Relaxed surfaces of CuAl (C2/m)

Miller indices refer to the conventional cell with roughly a = 12.0 Å, b = 4.1 Å, c = 6.8 Å, beta = 124.6°. A slab's termination, or an adsorbate's site, needn't be the most stable one. Unless it was free, the lattice is the bulk crystal's, which may come from another functional.

A (31-3) slab with Cl added as an adsorbate (Al25ClCu25), relaxed in r2SCAN with the first 27 atoms held:
51
Lattice="8.5436 0 0 2.9023 8.0416 0 0 0 22.6901" pbc="T T F"
Al 8.196 4.235 5.885
Al 8.413 7.886 5.948
Al 11.322 8.028 5.948
Cu 1.156 2.156 6.144
Cu 10.07 5.864 6.118
Cu 4.095 6.036 6.109
Cu 5.662 4.071 6.241
Al 2.73 0.098 6.251
Cu 7.172 2.015 6.312
Al 3.188 3.784 6.389
Al 5.205 2.191 7.754
Al 5.636 5.879 7.928
Cu 9.782 3.982 7.997
Al 8.457 5.985 8.044
Cu 6.839 0.135 8.103
Cu 2.75 1.955 8.068
Cu 7.207 3.787 8.215
Al 2.755 6.147 8.276
Cu 7.157 7.975 8.289
Al 8.81 1.685 8.39
Al 2.293 0.191 9.772
Al 2.703 3.775 9.885
Cu 6.876 1.921 9.988
Cu 4.282 1.743 10.108
Al 5.571 3.926 10.095
Cu 6.86 6.109 10.082
Cu 11.294 7.947 10.095
Cu 4.274 5.93 10.197
Al 8.447 4.077 10.3
Al 8.839 7.659 10.401
Al 2.33 6.153 11.763
Al 8.418 1.711 11.891
Cu 3.937 4.069 11.972
Cu 6.906 7.921 11.971
Al 2.694 1.864 12.142
Cu 8.391 5.892 12.13
Cu 4.289 7.704 12.055
Cu 9.917 3.86 12.183
Al 5.484 1.989 12.276
Al 5.94 5.659 12.424
Al 7.962 4.061 13.767
Al 8.599 7.752 13.818
Cu 3.977 5.84 13.853
Cu 5.495 3.793 13.951
Cu 10.038 5.658 14.012
Cu 7.073 1.826 14.05
Cu 1.063 2.014 14.07
Al 5.462 8.034 14.185
Al 2.981 3.595 14.301
Al 11.288 7.867 14.281
Cl 7.13 7.754 15.693

A (31-3) slab with Cl added as an adsorbate (Al25ClCu25), relaxed in r2SCAN with the first 27 atoms held:
51
Lattice="8.5436 0 0 2.9023 8.0416 0 0 0 22.6901" pbc="T T F"
Al 8.196 4.235 5.885
Al 8.413 7.886 5.948
Al 11.322 8.028 5.948
Cu 1.156 2.156 6.144
Cu 10.07 5.864 6.118
Cu 4.095 6.036 6.109
Cu 5.662 4.071 6.241
Al 2.73 0.098 6.251
Cu 7.172 2.015 6.312
Al 3.188 3.784 6.389
Al 5.205 2.191 7.754
Al 5.636 5.879 7.928
Cu 9.782 3.982 7.997
Al 8.457 5.985 8.044
Cu 6.839 0.135 8.103
Cu 2.75 1.955 8.068
Cu 7.207 3.787 8.215
Al 2.755 6.147 8.276
Cu 7.157 7.975 8.289
Al 8.81 1.685 8.39
Al 2.293 0.191 9.772
Al 2.703 3.775 9.885
Cu 6.876 1.921 9.988
Cu 4.282 1.743 10.108
Al 5.571 3.926 10.095
Cu 6.86 6.109 10.082
Cu 11.294 7.947 10.095
Cu 4.263 5.92 10.217
Al 8.439 4.082 10.289
Al 8.851 7.661 10.412
Al 2.308 6.182 11.765
Al 8.42 1.711 11.872
Cu 6.886 7.906 11.892
Cu 3.948 4.041 12.03
Cu 8.399 5.881 12.109
Cu 4.294 7.728 12.058
Al 2.716 1.86 12.187
Al 5.528 1.996 12.239
Cu 9.914 3.86 12.167
Al 5.95 5.634 12.444
Al 8.006 4.052 13.803
Cu 3.946 5.86 13.777
Al 8.439 7.749 13.869
Cu 7.077 1.802 14.041
Cu 1.064 1.946 14.032
Cu 5.527 3.801 14.018
Cu 9.994 5.7 14.026
Al 5.608 7.956 14.206
Al 11.268 7.846 14.262
Al 2.851 3.657 14.382
Cl 4.313 3.155 15.988
